Relaxed point defects in Al4GeO8 (C2/m)

Each is one defect in a periodic cell, named by the atoms that it adds and removes. Nearby atoms may have rearranged, and its site needn't be the most stable one. Unless it was free, the lattice is the bulk crystal's, which may come from another functional.

One interstitial Ge atom (Al32Ge9O64, charge +4), loosely relaxed in r2SCAN:
105
Lattice="5.1898 -5.8218 -7.5281 -5.1898 -5.8218 7.5281 -6.5411 -5.8218 -7.5228" pbc="T T T"
Al -0.185 -10.188 -12.324
O -2.049 -10.218 -11.555
O 0.014 -8.733 -11.011
Al -1.817 -11.624 -10.267
Al -1.822 -8.733 -10.296
O -3.61 -11.639 -9.79
O -3.621 -8.733 -9.756
Al 1.252 -8.733 -9.737
Al -4.546 -13.104 -9.627
Al -4.573 -10.19 -9.613
O -1.336 -10.173 -9.189
O -1.335 -7.293 -9.188
O -5.416 -16.017 -8.093
O -5.417 -13.09 -8.092
O -5.471 -10.167 -8.065
O -5.47 -7.298 -8.065
O 0.659 -8.734 -8.019
Ge -6.539 -17.428 -7.5
Ge -6.544 -11.68 -7.498
Ge -0.67 -10.177 -7.521
Ge -0.669 -7.288 -7.519
O -1.699 -11.619 -6.924
O -1.714 -8.733 -6.904
O -1.698 -5.845 -6.925
Al 2.025 -7.042 -6.578
O -5.769 -14.555 -5.851
O 0.277 -10.173 -5.867
O 0.277 -7.294 -5.866
O -5.793 -11.603 -5.832
O -5.951 -8.733 -5.835
O -5.791 -5.862 -5.833
O 2.224 -8.736 -5.498
Al -2.584 -11.641 -5.37
Al -2.583 -5.823 -5.37
Al 3.266 -4.412 -5.351
Al -2.589 -8.733 -5.345
O 2.248 -5.831 -5.311
O -3.539 -13.084 -5.217
O -3.541 -10.181 -5.243
Ge -7.725 -8.728 -5.205
O -3.54 -7.284 -5.244
O -3.538 -4.381 -5.218
Al -5.375 -13.099 -4.795
Al -5.314 -10.228 -4.712
Al -5.313 -7.237 -4.713
Al 0.471 -8.733 -4.617
Al 0.512 -5.784 -4.65
O -1.333 -11.61 -4.064
O -1.335 -8.733 -4.071
O -1.333 -5.856 -4.064
O -7.239 -13.07 -4.026
O -7.188 -10.034 -3.999
O -7.187 -7.427 -3.997
O -5.07 -8.732 -3.459
O -5.162 -11.642 -3.448
O 0.741 -10.18 -3.413
O 0.742 -7.287 -3.413
O -5.161 -5.823 -3.45
O 0.729 -4.37 -3.402
Al -1.175 -4.369 -2.777
Al -7.006 -11.664 -2.738
Al -1.168 -10.202 -2.682
Al -1.167 -7.264 -2.682
Al -6.902 -8.732 -2.576
O -2.989 -13.11 -2.394
O -2.989 -4.356 -2.392
O -8.8 -11.648 -2.262
O -2.988 -10.204 -2.323
O -2.988 -7.262 -2.325
O -8.761 -8.732 -2.232
Al -3.916 -5.804 -2.15
Al -9.763 -13.097 -2.086
Al -3.916 -11.662 -2.15
Al -9.735 -10.182 -2.101
Al -3.883 -8.733 -2.103
O -0.855 -2.911 -1.726
O -0.826 -11.679 -1.623
O -6.454 -10.258 -1.612
O -0.808 -8.733 -1.648
O -6.455 -7.207 -1.613
O -0.825 -5.787 -1.625
O -4.668 -8.732 -0.505
O -4.39 -11.868 -0.41
O -4.396 -5.606 -0.412
Ge -0.06 -2.911 -0.147
Ge -0.012 -8.731 0.012
Ge -5.817 -10.149 0.102
Ge -5.813 -7.311 0.1
O -1.134 -10.201 0.593
O -6.977 -8.731 0.581
O -1.137 -7.265 0.593
O -1.336 -4.259 0.627
O -1.337 -1.57 0.633
Al -3.162 -4.599 0.954
O -5.058 -10.19 1.73
O -5.059 -7.277 1.731
Al -7.799 -8.732 2.16
Al -1.924 -7.233 2.178
O -2.942 -5.813 2.217
O -2.824 -8.734 2.393
Al -4.638 -8.733 2.799
Al -4.678 -5.86 2.877
O -6.532 -8.733 3.438
O -4.462 -7.274 4.126
Al -6.365 -7.275 4.751

One interstitial Ge atom (Al32Ge9O64, charge +2), loosely relaxed in r2SCAN:
105
Lattice="5.1898 -5.8218 -7.5281 -5.1898 -5.8218 7.5281 -6.5411 -5.8218 -7.5228" pbc="T T T"
Al -0.188 -10.188 -12.317
O -2.045 -10.208 -11.599
O -0.029 -8.724 -11.018
Al -1.879 -8.746 -10.337
Al -1.807 -11.64 -10.242
O -3.652 -11.649 -9.875
O -3.675 -8.743 -9.89
Al 1.214 -8.758 -9.792
Al -4.597 -13.101 -9.676
Al -4.6 -10.198 -9.682
O -1.449 -10.159 -9.182
O -1.56 -7.278 -9.247
O 0.44 -8.647 -8.154
O -5.397 -16.01 -8.115
O -5.418 -13.1 -8.125
O -5.398 -10.193 -8.116
O -5.367 -7.279 -8.109
Ge -0.985 -7.282 -7.571
Ge -0.696 -10.231 -7.512
Ge -6.473 -8.739 -7.513
Ge -6.475 -5.819 -7.513
Ge 1.728 -7.278 -7.302
O -1.804 -11.644 -6.928
O -1.856 -8.754 -6.931
O -1.857 -5.808 -6.933
O 0.169 -7.279 -5.982
O -5.744 -14.561 -5.878
O -5.746 -11.64 -5.878
O 0.128 -10.155 -5.874
O -5.686 -8.74 -5.844
O -5.686 -5.819 -5.844
Al -2.604 -11.657 -5.359
Al 3.273 -4.364 -5.388
Al -2.63 -8.752 -5.328
Al 3.392 -7.277 -5.26
Al -2.63 -5.809 -5.33
O -3.551 -13.102 -5.172
O -3.542 -10.212 -5.155
O 2.341 -8.698 -5.203
O -3.528 -7.28 -5.16
O 2.34 -5.856 -5.202
O -3.541 -4.35 -5.155
Al -5.404 -13.101 -4.828
Al -5.378 -10.192 -4.79
Al -5.337 -7.279 -4.753
Al 0.481 -8.755 -4.723
Al 0.479 -5.804 -4.724
O -7.258 -13.1 -4.106
O -1.361 -11.644 -4.058
O -7.235 -10.17 -4.072
O -1.349 -8.721 -4.083
O -1.349 -5.84 -4.085
O -7.159 -7.278 -3.998
O -5.22 -11.655 -3.491
O 0.7 -10.189 -3.464
O 0.706 -7.279 -3.49
O 0.699 -4.37 -3.464
O -5.155 -8.749 -3.43
O -5.155 -5.808 -3.431
Al -7.07 -11.632 -2.81
Al -1.158 -10.212 -2.723
Al -6.998 -8.737 -2.715
Al -1.171 -7.28 -2.734
Al -1.159 -4.348 -2.723
O -3.035 -13.102 -2.355
O -8.866 -11.637 -2.362
Al -3.977 -11.624 -2.263
O -2.997 -10.201 -2.332
O -8.842 -8.731 -2.347
O -2.987 -7.281 -2.324
O -2.997 -4.36 -2.331
Al -9.791 -13.101 -2.167
Al -9.789 -10.183 -2.153
Al -3.922 -8.734 -2.132
Al -3.922 -5.828 -2.133
O -6.641 -10.22 -1.656
O -0.79 -8.744 -1.68
O -0.79 -5.816 -1.682
O -0.794 -11.669 -1.64
O -6.644 -7.278 -1.63
O -0.793 -2.891 -1.641
O -4.75 -11.734 -0.625
O -4.734 -8.751 -0.566
O -4.732 -5.809 -0.566
Ge -5.888 -10.151 0.015
Ge 0.001 -8.735 -0.013
Ge -5.852 -7.281 0.017
Ge -0.001 -5.823 -0.014
O -1.106 -10.209 0.581
O -6.994 -8.737 0.599
O -1.129 -7.28 0.558
O -1.107 -4.347 0.579
O -0.983 -1.457 0.69
O -5.064 -10.225 1.654
O -5.073 -7.279 1.674
Al -1.953 -7.278 2.111
Al -1.917 -4.368 2.138
Al -7.793 -8.726 2.169
O -2.877 -8.745 2.316
O -2.876 -5.809 2.314
Al -4.692 -8.737 2.747
Al -4.69 -5.822 2.748
O -6.551 -8.738 3.47
O -4.491 -7.28 4.062
Al -6.32 -7.28 4.78

One interstitial Ge atom (Al32Ge9O64, charge +3, atomic moments summing to 0.9 μB), loosely relaxed in r2SCAN:
105
Lattice="5.1898 -5.8218 -7.5281 -5.1898 -5.8218 7.5281 -6.5411 -5.8218 -7.5228" pbc="T T T"
Al -0.204 -10.195 -12.324
O -2.056 -10.209 -11.584
O -0.021 -8.724 -11.02
Al -1.876 -8.742 -10.338
Al -1.799 -11.636 -10.226
O -3.642 -11.646 -9.863
O -3.668 -8.736 -9.852
Al 1.235 -8.757 -9.806
Al -4.588 -13.101 -9.661
Al -4.594 -10.196 -9.67
O -1.394 -10.137 -9.174
O -1.516 -7.279 -9.248
O -5.402 -16.007 -8.108
O -5.421 -13.101 -8.117
O -5.402 -10.195 -8.108
O 0.542 -8.602 -8.125
O -5.426 -7.28 -8.092
Ge -0.991 -7.28 -7.57
Ge -0.691 -10.259 -7.489
Ge -6.506 -8.768 -7.538
Ge 1.694 -7.278 -7.277
O -1.804 -11.65 -6.927
O -1.828 -8.756 -6.928
O -1.829 -5.803 -6.928
O 0.233 -7.279 -6.007
O -5.768 -14.566 -5.875
O -5.769 -11.637 -5.875
O 0.143 -10.157 -5.87
O -5.788 -8.712 -5.843
O -5.787 -5.846 -5.843
Al -2.616 -11.654 -5.363
Al 3.276 -4.362 -5.395
Al -2.635 -8.749 -5.332
O 2.334 -8.692 -5.251
O 2.334 -5.864 -5.251
Al -2.635 -5.811 -5.333
O -3.557 -13.102 -5.16
O -3.561 -10.201 -5.183
O -3.547 -7.28 -5.196
Al 3.389 -7.278 -5.222
O -3.561 -4.358 -5.184
Al -5.409 -13.101 -4.828
Al -5.394 -10.186 -4.796
Al 0.491 -8.765 -4.709
Al -5.349 -7.279 -4.747
Al 0.491 -5.793 -4.708
O -7.259 -13.101 -4.096
O -1.366 -11.639 -4.065
O -7.246 -10.171 -4.056
O -1.339 -8.709 -4.102
O -1.339 -5.85 -4.102
O -7.166 -7.279 -3.973
O -5.211 -11.656 -3.493
O 0.71 -10.188 -3.463
O 0.73 -7.279 -3.499
O 0.71 -4.37 -3.462
O -5.156 -8.748 -3.445
O -5.156 -5.81 -3.445
Al -7.066 -11.638 -2.81
Al -1.159 -10.205 -2.735
Al -6.989 -8.744 -2.699
Al -1.172 -7.279 -2.739
Al -1.159 -4.354 -2.734
O -2.993 -10.191 -2.351
O -2.994 -4.368 -2.351
O -3.004 -13.102 -2.29
O -8.858 -11.645 -2.325
Al -3.955 -11.624 -2.278
O -8.832 -8.735 -2.336
O -2.99 -7.28 -2.343
Al -9.801 -13.101 -2.142
Al -9.784 -10.185 -2.143
Al -3.923 -8.732 -2.137
Al -3.923 -5.828 -2.138
O -0.8 -11.658 -1.657
O -0.785 -8.739 -1.694
O -0.785 -5.82 -1.694
O -0.801 -2.901 -1.657
O -6.583 -10.243 -1.646
O -6.623 -7.279 -1.624
O -4.647 -11.778 -0.598
O -4.716 -8.748 -0.557
O -4.714 -5.81 -0.558
Ge -11.696 -11.613 -0.01
Ge -5.88 -10.124 0.039
Ge -0.009 -8.728 -0.018
Ge -5.837 -7.279 0.024
Ge -0.011 -5.831 -0.018
O -1.132 -10.197 0.559
O -6.992 -8.731 0.6
O -1.14 -7.28 0.551
O -1.132 -4.361 0.559
O -1.173 -1.457 0.626
O -5.046 -10.223 1.658
O -5.063 -7.28 1.68
Al -1.951 -7.279 2.115
Al -1.914 -4.372 2.133
Al -7.806 -8.728 2.165
O -2.871 -8.746 2.328
O -2.87 -5.811 2.327
Al -4.682 -8.733 2.754
Al -4.682 -5.826 2.753
O -6.556 -8.742 3.464
O -4.49 -7.279 4.071
Al -6.313 -7.28 4.769

One interstitial Ge atom (Al32Ge9O64, charge +1, atomic moments summing to 0.9 μB), loosely relaxed in r2SCAN:
105
Lattice="5.1898 -5.8218 -7.5281 -5.1898 -5.8218 7.5281 -6.5411 -5.8218 -7.5228" pbc="T T T"
Al -0.181 -10.187 -12.315
O -2.033 -10.211 -11.617
O -0.025 -8.72 -11.014
Al -1.878 -8.763 -10.37
Al -1.805 -11.647 -10.256
O -3.642 -11.649 -9.861
O -3.683 -8.749 -9.921
Al 1.245 -8.771 -9.79
Al -4.595 -10.202 -9.679
Al -4.575 -13.101 -9.64
O -1.64 -7.28 -9.325
O -1.454 -10.168 -9.206
O 0.518 -8.814 -8.171
O -5.387 -16.01 -8.113
O -5.407 -13.1 -8.096
O -5.386 -10.192 -8.113
O -5.35 -7.279 -8.124
Ge -1.248 -7.28 -7.597
Ge -6.533 -14.563 -7.529
Ge -6.533 -11.638 -7.529
Ge -0.676 -10.215 -7.526
Ge -6.472 -8.735 -7.518
Ge -6.473 -5.824 -7.518
Ge 1.474 -7.278 -7.252
O -1.79 -11.654 -6.938
O -1.978 -8.879 -6.938
O -1.978 -5.68 -6.938
O -5.734 -14.564 -5.878
O -5.734 -11.639 -5.878
O 0.12 -10.151 -5.858
O -5.665 -8.739 -5.853
O -5.666 -5.819 -5.853
O 0.218 -7.279 -5.797
Al -2.591 -11.659 -5.37
Al 3.273 -4.368 -5.394
Al -2.631 -8.774 -5.294
Al 3.355 -7.279 -5.317
Al -2.63 -5.785 -5.294
O -3.544 -13.101 -5.182
O 2.355 -8.722 -5.154
O -3.507 -7.279 -5.154
O 2.355 -5.837 -5.154
O -3.545 -10.233 -5.113
O -3.544 -4.326 -5.112
Al -5.393 -13.101 -4.823
Al -5.371 -10.194 -4.788
Al -5.337 -7.279 -4.76
Al 0.501 -8.747 -4.691
Al 0.501 -5.812 -4.691
O -7.253 -13.101 -4.153
O -1.351 -11.646 -4.064
O -7.223 -10.17 -4.089
O -1.341 -8.724 -4.06
O -1.341 -5.835 -4.06
O -7.172 -7.28 -4.033
O -5.215 -11.66 -3.486
O 0.7 -10.189 -3.452
O 0.701 -4.369 -3.452
O -5.15 -8.742 -3.436
O 0.709 -7.28 -3.398
O -5.15 -5.816 -3.436
Al -7.067 -11.618 -2.841
Al -1.149 -10.207 -2.724
Al -6.996 -8.734 -2.727
Al -1.155 -7.279 -2.717
Al -1.148 -4.351 -2.724
O -3.025 -13.101 -2.376
O -8.873 -11.631 -2.393
O -2.974 -10.178 -2.367
O -2.973 -4.381 -2.367
Al -3.945 -11.61 -2.262
O -8.832 -8.732 -2.333
O -2.979 -7.279 -2.318
Al -9.789 -13.101 -2.19
Al -9.785 -10.178 -2.151
Al -3.918 -8.733 -2.13
Al -3.918 -5.826 -2.13
O -6.643 -10.213 -1.678
O -0.789 -8.747 -1.662
O -0.789 -5.812 -1.662
O -0.783 -11.665 -1.648
O -6.642 -7.28 -1.649
O -0.784 -2.893 -1.648
O -4.672 -11.566 -0.643
O -4.728 -8.734 -0.566
O -4.727 -5.825 -0.566
Ge -5.867 -10.167 0.002
Ge -5.85 -7.279 0.009
O -1.125 -7.279 0.548
O -1.101 -10.214 0.58
O -6.979 -8.727 0.59
O -1.1 -4.344 0.58
O -0.972 -1.457 0.663
O -5.07 -10.229 1.671
O -5.061 -7.28 1.67
Al -1.959 -7.279 2.091
Al -1.916 -4.368 2.133
Al -7.78 -8.721 2.159
O -2.876 -8.748 2.302
O -2.876 -5.81 2.302
Al -4.695 -8.74 2.739
Al -4.696 -5.818 2.738
O -6.541 -8.734 3.464
O -4.491 -7.279 4.051
Al -6.33 -7.279 4.781

O in place of one Al atom (Al31Ge8O65, charge +1), loosely relaxed in r2SCAN:
104
Lattice="5.1898 -5.8218 -7.5281 -5.1898 -5.8218 7.5281 -6.5411 -5.8218 -7.5228" pbc="T T T"
Al -0.257 -10.21 -12.288
O -2.069 -10.194 -11.592
O -0.008 -8.731 -10.976
Al -1.852 -8.731 -10.275
Al -1.874 -11.64 -10.238
O -3.673 -8.729 -9.862
O -3.683 -11.644 -9.848
Al -4.61 -13.107 -9.662
Al -4.617 -10.183 -9.673
Al 1.246 -8.737 -9.696
O -1.472 -10.187 -9.195
O -1.445 -7.275 -9.208
O -5.432 -16.016 -8.099
O -5.421 -13.105 -8.1
O -5.415 -10.179 -8.102
O 0.465 -8.746 -8.112
O -5.42 -7.268 -8.111
Ge -6.52 -11.64 -7.504
Ge -0.661 -10.21 -7.538
Ge -6.53 -8.72 -7.521
Ge -0.645 -7.304 -7.539
Ge 5.178 -5.827 -7.53
O -1.898 -5.868 -7.109
O -1.794 -8.733 -6.981
O -1.801 -11.645 -6.947
O -5.71 -11.632 -5.851
O 0.097 -10.187 -5.854
O -5.678 -8.684 -5.855
O 0.087 -7.281 -5.853
O -5.756 -14.557 -5.844
O -5.791 -5.842 -5.841
Al -2.605 -11.646 -5.373
Al -2.494 -8.747 -5.396
Al 3.217 -7.281 -5.391
O -2.632 -6.009 -5.351
Al 3.234 -4.368 -5.378
O -3.395 -7.106 -5.276
O -3.705 -4.282 -5.252
O -3.528 -13.113 -5.186
O -3.509 -10.144 -5.189
O 2.304 -8.744 -5.194
O 2.295 -5.823 -5.2
Al -5.356 -13.094 -4.769
Al -5.352 -10.168 -4.78
Al 0.495 -8.739 -4.762
Al 0.477 -5.833 -4.781
Al -5.546 -7.249 -4.73
O -7.233 -13.093 -4.072
O -1.376 -11.643 -4.062
O -7.221 -10.17 -4.07
O -1.363 -8.722 -4.05
O -7.293 -7.287 -4.056
O -1.278 -5.862 -3.948
O -5.164 -11.629 -3.461
O -5.159 -8.687 -3.477
O -5.208 -5.843 -3.465
O 0.691 -4.366 -3.454
O 0.684 -10.193 -3.449
O 0.708 -7.299 -3.447
Al -7.028 -11.645 -2.762
Al -1.172 -10.204 -2.735
Al -7.061 -8.739 -2.731
Al -1.162 -7.303 -2.703
Al -1.182 -4.344 -2.72
O -3.003 -7.283 -2.373
O -3.009 -4.369 -2.358
O -3.008 -13.102 -2.336
O -8.858 -11.643 -2.346
O -3.006 -10.186 -2.338
O -8.869 -8.746 -2.32
Al -9.805 -13.095 -2.151
Al -3.94 -8.732 -2.152
Al -3.94 -5.826 -2.185
Al -3.938 -11.644 -2.15
Al -9.812 -10.2 -2.136
O -0.817 -11.65 -1.657
O -6.642 -10.196 -1.672
O -0.816 -8.746 -1.651
O -6.672 -7.285 -1.666
O -0.808 -2.907 -1.654
O -0.814 -5.819 -1.64
O -4.738 -11.644 -0.568
O -4.738 -8.735 -0.581
O -4.734 -5.833 -0.602
Ge -5.864 -10.176 0.008
Ge -0.006 -8.738 0.001
Ge -5.868 -7.277 0.001
O -1.13 -10.188 0.597
O -6.989 -8.741 0.571
O -1.113 -7.275 0.603
O -1.092 -4.352 0.612
O -1.131 -1.469 0.596
O -5.118 -10.211 1.679
O -5.084 -7.282 1.672
Al -7.778 -8.769 2.145
Al -1.943 -7.278 2.157
Al -1.931 -4.368 2.16
O -2.889 -8.733 2.337
O -2.876 -5.819 2.336
Al -4.718 -8.739 2.758
Al -4.71 -5.826 2.755
O -6.568 -8.752 3.467
O -4.507 -7.279 4.074
Al -6.365 -7.278 4.786

O in place of one Al atom (Al31Ge8O65, charge -1), loosely relaxed in r2SCAN:
104
Lattice="5.1898 -5.8218 -7.5281 -5.1898 -5.8218 7.5281 -6.5411 -5.8218 -7.5228" pbc="T T T"
Al -0.253 -10.205 -12.295
O -2.085 -10.182 -11.581
O 0.016 -8.749 -10.989
Al -1.841 -8.732 -10.274
Al -1.858 -11.647 -10.248
O -3.674 -11.645 -9.827
O -3.66 -8.713 -9.836
Al -4.6 -13.115 -9.658
Al -4.601 -10.176 -9.659
Al 1.25 -8.745 -9.677
O -1.482 -10.185 -9.187
O -1.399 -7.294 -9.24
O -5.438 -16.022 -8.1
O -5.388 -13.121 -8.08
O -5.388 -10.168 -8.081
O 0.46 -8.747 -8.102
O -5.435 -7.264 -8.102
Ge -6.505 -11.645 -7.494
Ge -0.674 -10.19 -7.524
Ge -0.664 -7.277 -7.527
O -1.811 -5.841 -7.175
O -1.805 -8.719 -6.954
O -1.803 -11.648 -6.941
O 0.114 -10.192 -5.851
O -5.758 -8.718 -5.85
O 0.113 -7.286 -5.856
O -5.775 -14.564 -5.847
O -5.689 -11.642 -5.849
O -3.079 -5.859 -5.799
O -5.843 -5.821 -5.84
Al -2.616 -11.645 -5.373
Al -2.562 -8.645 -5.37
Al 3.221 -7.275 -5.377
Al 3.222 -4.372 -5.375
O -3.515 -13.146 -5.192
O -3.509 -10.135 -5.194
O 2.317 -8.751 -5.194
O -3.614 -7.221 -5.178
O 2.287 -5.824 -5.187
O -3.642 -4.386 -5.11
Al -5.349 -13.115 -4.778
Al -5.345 -10.17 -4.779
Al 0.492 -8.728 -4.765
Al -5.448 -7.254 -4.77
Al 0.395 -5.825 -4.75
O -7.225 -13.09 -4.071
O -1.38 -11.644 -4.066
O -7.22 -10.192 -4.071
O -1.36 -8.728 -4.058
O -7.276 -7.29 -4.055
O -1.239 -5.825 -3.925
O -5.137 -11.642 -3.474
O -5.159 -8.706 -3.472
O 0.693 -10.202 -3.448
O 0.749 -7.334 -3.447
O -5.229 -5.831 -3.443
O 0.749 -4.315 -3.449
Al -1.173 -10.176 -2.751
Al -1.153 -7.229 -2.755
Al -1.156 -4.416 -2.758
Al -7.008 -11.647 -2.744
Al -7.033 -8.738 -2.746
O -3.002 -13.111 -2.338
O -8.847 -11.644 -2.323
O -3.002 -10.179 -2.338
O -8.851 -8.757 -2.308
O -2.995 -7.278 -2.323
O -2.994 -4.369 -2.309
Al -3.925 -11.645 -2.15
Al -3.936 -5.823 -2.193
Al -9.805 -13.09 -2.136
Al -9.807 -10.2 -2.133
Al -3.939 -8.723 -2.145
O -0.825 -11.645 -1.67
O -6.592 -10.178 -1.709
O -0.8 -8.721 -1.666
O -6.676 -7.29 -1.657
O -0.796 -2.925 -1.666
O -0.751 -5.821 -1.597
O -4.69 -11.646 -0.572
O -4.734 -8.727 -0.574
O -4.751 -5.828 -0.603
Ge -0.039 -11.644 -0.004
Ge -5.864 -10.202 0.006
Ge -0.014 -8.73 0.001
Ge -5.868 -7.288 0.007
Ge -0.009 -2.912 0
O -1.163 -10.181 0.579
O -7 -8.759 0.583
O -1.114 -7.271 0.605
O -1.106 -4.37 0.608
O -1.16 -1.467 0.58
O -5.079 -10.189 1.671
O -5.075 -7.279 1.677
Al -7.771 -8.828 2.167
Al -1.926 -7.275 2.161
Al -1.923 -4.371 2.162
O -2.874 -8.719 2.334
O -2.87 -5.822 2.346
Al -4.703 -8.744 2.761
Al -4.708 -5.824 2.758
O -6.549 -8.739 3.47
O -4.496 -7.265 4.079
Al -6.363 -7.294 4.776

O in place of one Al atom (Al31Ge8O65, charge -3), loosely relaxed in r2SCAN:
104
Lattice="5.1898 -5.8218 -7.5281 -5.1898 -5.8218 7.5281 -6.5411 -5.8218 -7.5228" pbc="T T T"
Al -0.23 -10.191 -12.324
O -2.064 -10.168 -11.565
O -0.018 -8.724 -10.963
Al -1.753 -11.633 -10.222
Al -1.817 -8.721 -10.235
O -3.655 -11.629 -9.794
O -3.661 -8.699 -9.793
Al 1.266 -8.828 -9.686
Al -4.592 -13.088 -9.636
Al -4.582 -10.169 -9.618
O -1.463 -10.173 -9.185
O -1.429 -7.27 -9.201
O -5.483 -16.017 -8.093
O -5.397 -13.116 -8.062
O -5.418 -10.137 -8.056
O 0.497 -8.728 -8.104
O -5.52 -7.262 -8.094
Ge -6.53 -11.639 -7.476
Ge -0.589 -10.211 -7.525
Ge -0.672 -7.221 -7.489
O -1.686 -5.778 -7.039
O -1.831 -11.636 -6.916
O -1.728 -8.74 -6.935
O -5.966 -5.793 -5.871
O -5.789 -14.549 -5.843
O -5.728 -11.639 -5.827
O 0.158 -10.184 -5.809
O -6.012 -8.788 -5.806
O 0.183 -7.273 -5.827
O -4.049 -7.602 -5.721
Al -2.628 -11.649 -5.374
Al -2.583 -8.637 -5.392
Al 3.187 -7.261 -5.358
Al 3.238 -4.354 -5.338
O -3.531 -13.145 -5.193
O -3.534 -10.158 -5.175
O 2.324 -8.749 -5.139
O -2.885 -6.877 -5.097
O 2.295 -5.796 -5.133
O -3.619 -4.368 -4.993
Al 0.48 -8.73 -4.755
Al -5.586 -7.279 -4.812
Al 0.401 -5.795 -4.77
Al -5.346 -13.113 -4.736
Al -5.357 -10.174 -4.737
O -1.391 -11.638 -4.058
O -1.321 -8.766 -4.068
O -7.228 -13.077 -4.042
O -7.254 -10.216 -4.025
O -7.318 -7.271 -4.033
O -1.288 -5.757 -3.908
Al -3.254 -5.718 -3.687
O -5.15 -5.877 -3.621
O -5.143 -11.634 -3.458
O -5.207 -8.697 -3.479
O 0.692 -10.207 -3.403
O 0.724 -7.296 -3.413
O 0.738 -4.305 -3.395
Al -1.209 -10.151 -2.767
Al -7.014 -11.634 -2.699
Al -7.031 -8.73 -2.708
Al -1.128 -7.251 -2.724
Al -1.107 -4.353 -2.697
O -2.947 -7.201 -2.544
O -2.926 -4.385 -2.471
O -3.024 -13.125 -2.373
O -3.033 -10.104 -2.365
O -8.862 -11.639 -2.26
O -8.866 -8.743 -2.276
Al -3.899 -11.617 -2.151
Al -3.939 -8.571 -2.177
Al -9.817 -13.085 -2.086
Al -9.814 -10.19 -2.104
O -0.905 -11.622 -1.669
O -6.603 -10.163 -1.687
O -6.674 -7.282 -1.656
O -0.818 -8.713 -1.646
O -0.702 -5.816 -1.61
O -0.84 -2.889 -1.649
O -4.616 -11.627 -0.574
O -4.708 -8.69 -0.588
O -4.764 -5.817 -0.507
Ge -0.123 -11.63 -0.018
Ge -5.839 -10.198 0.024
Ge -0.038 -8.719 0.017
Ge -5.803 -7.223 0.01
Ge -0.094 -2.91 0.009
O -1.224 -10.136 0.576
O -6.952 -8.73 0.611
O -1.135 -7.261 0.619
O -1.191 -4.408 0.574
O -1.255 -1.455 0.569
O -4.992 -10.149 1.693
O -5.039 -7.266 1.722
Al -7.787 -8.846 2.167
Al -1.92 -7.26 2.194
Al -1.918 -4.365 2.18
O -2.851 -8.703 2.405
O -2.855 -5.815 2.402
Al -4.697 -8.715 2.78
Al -4.699 -5.811 2.773
O -6.515 -8.71 3.456
O -4.501 -7.244 4.129
Al -6.399 -7.276 4.752

O in place of one Al atom (Al31Ge8O65, charge -5), loosely relaxed in r2SCAN:
104
Lattice="5.1898 -5.8218 -7.5281 -5.1898 -5.8218 7.5281 -6.5411 -5.8218 -7.5228" pbc="T T T"
Al -0.208 -10.218 -12.368
O -1.994 -9.974 -11.768
O 0.086 -8.667 -11.104
O -3.746 -11.849 -10.796
Al -1.734 -8.826 -10.356
Al -4.416 -10.404 -9.758
O -3.558 -8.823 -9.832
Al -4.453 -13.018 -9.663
Al 1.133 -8.788 -9.653
O -0.872 -10.069 -9.278
O -1.359 -7.297 -9.241
O -4.177 -11.649 -8.501
O -5.549 -9.876 -8.267
O -5.519 -16.062 -8.166
O -5.539 -13.401 -8.232
O -5.518 -7.252 -8.161
O 0.639 -8.61 -7.942
Ge -5.961 -11.62 -7.768
Ge -0.5 -10.174 -7.509
Ge -0.634 -7.277 -7.512
Ge 5.098 -5.842 -7.542
O -1.671 -11.638 -7.004
O -1.749 -8.777 -6.998
O -1.8 -5.824 -6.965
O -5.672 -11.646 -5.977
O -5.733 -5.818 -5.955
O -5.668 -14.565 -5.944
O -5.629 -8.739 -5.943
O 0.146 -10.162 -5.776
O -0.005 -7.259 -5.769
Al -2.533 -11.651 -5.471
O 2.163 -5.728 -5.545
Al -2.572 -8.757 -5.43
Al 3.21 -4.333 -5.367
O -3.492 -13.081 -5.297
O -3.491 -10.226 -5.295
O -3.486 -7.309 -5.321
Al -2.603 -5.819 -5.345
O -3.492 -4.332 -5.327
O 2.279 -8.631 -5.023
Al 3.207 -7.078 -5.019
Al -5.351 -13.127 -4.868
Al -5.343 -10.171 -4.856
Al -5.374 -7.261 -4.836
Al 0.461 -8.693 -4.677
Al 0.479 -5.809 -4.707
O -7.071 -7.542 -4.183
O -7.219 -13.054 -4.095
O -1.376 -11.651 -4.083
O -7.21 -10.237 -4.076
O -1.415 -8.784 -4.069
O -1.423 -5.809 -3.982
O -4.929 -5.819 -3.751
O -5.157 -11.656 -3.559
O -5.055 -8.84 -3.552
O 0.69 -10.198 -3.387
O 0.596 -7.315 -3.381
O 0.675 -4.356 -3.419
Al -7.004 -11.656 -2.8
Al -6.892 -8.673 -2.792
Al -1.26 -10.194 -2.737
Al -1.23 -7.266 -2.648
Al -1.246 -4.373 -2.628
O -3.109 -13.119 -2.396
O -3.085 -10.197 -2.374
O -8.837 -11.684 -2.278
O -8.742 -8.738 -2.251
O -3.076 -7.237 -2.303
O -3.091 -4.409 -2.304
Al -4.003 -11.652 -2.187
Al -4.221 -5.831 -2.18
Al -9.767 -13.196 -2.1
Al -9.762 -10.178 -2.098
Al -4.013 -8.698 -2.112
O -0.95 -11.657 -1.669
O -6.54 -10.196 -1.702
O -0.993 -8.783 -1.656
O -6.047 -7.402 -1.738
O -0.732 -5.817 -1.584
O -1.008 -2.855 -1.634
O -4.713 -11.649 -0.559
O -4.536 -8.864 -0.408
O -4.531 -5.818 -0.409
Ge -5.82 -10.19 0.017
Ge -0.146 -8.767 0.013
Ge -5.687 -7.285 0.022
Ge -0.162 -2.867 0.053
O -6.937 -8.682 0.525
O -1.193 -10.211 0.576
O -1.2 -7.397 0.623
O -1.213 -4.232 0.653
O -1.184 -1.396 0.711
O -5.221 -10.181 1.762
O -5.062 -7.278 1.755
Al -7.747 -8.721 2.099
Al -1.944 -7.254 2.15
Al -1.951 -4.259 2.191
O -2.93 -8.7 2.405
O -2.865 -5.773 2.406
Al -4.728 -8.748 2.843
Al -4.673 -5.811 2.832
O -6.593 -8.7 3.474
O -4.494 -7.29 4.135
Al -6.465 -7.284 4.795
